Relaxed structures from a DFT study of a 3-layer stack of GaSe in AbbA BaaB AbbA stacking; sites lettered from the bottom, anions in capitals

They can include metastable forms, forms that only their symmetry keeps from distorting, and reference structures, such as a clean host or a free molecule. Many lattices were held, and may come from another functional.

A free-standing sheet (6 Ga and 6 Se atoms), relaxed in r2SCAN+rVV10:
12
Lattice="3.2484 -1.8754 0 3.2484 1.8754 0 0 0 35" pbc="T T F"
Se 0 0 7.046
Ga 2.166 0 8.208
Ga 2.166 0 10.641
Se 0 0 11.804
Se 2.166 0 15.121
Ga 0 0 16.284
Ga 0 0 18.716
Se 2.166 0 19.879
Se 0 0 23.196
Ga 2.166 0 24.359
Ga 2.166 0 26.792
Se 0 0 27.954

A free-standing sheet (6 Ga and 6 Se atoms), relaxed in rev-vdW-DF2:
12
Lattice="3.2759 -1.8914 0 3.2759 1.8914 0 0 0 35" pbc="T T F"
Se 0 0 7.031
Ga 2.184 0 8.214
Ga 2.184 0 10.665
Se 0 0 11.85
Se 2.184 0 15.09
Ga 0 0 16.274
Ga 0 0 18.726
Se 2.184 0 19.91
Se 0 0 23.15
Ga 2.184 0 24.335
Ga 2.184 0 26.786
Se 0 0 27.969

A free-standing sheet (6 Ga and 6 Se atoms), relaxed in optB86b-vdW:
12
Lattice="3.2677 -1.8866 0 3.2677 1.8866 0 0 0 35" pbc="T T F"
Se 0 0 7.032
Ga 2.178 0 8.218
Ga 2.178 0 10.664
Se 0 0 11.851
Se 2.178 0 15.09
Ga 0 0 16.277
Ga 0 0 18.723
Se 2.178 0 19.91
Se 0 0 23.149
Ga 2.178 0 24.336
Ga 2.178 0 26.782
Se 0 0 27.968

A free-standing sheet (6 Ga and 6 Se atoms), relaxed in LDA:
12
Lattice="3.2099 -1.8532 0 3.2099 1.8532 0 0 0 35" pbc="T T F"
Se 0 0 7.245
Ga 2.14 0 8.412
Ga 2.14 0 10.817
Se 0 0 11.987
Se 2.14 0 15.127
Ga 0 0 16.297
Ga 0 0 18.703
Se 2.14 0 19.873
Se 0 0 23.013
Ga 2.14 0 24.183
Ga 2.14 0 26.588
Se 0 0 27.755
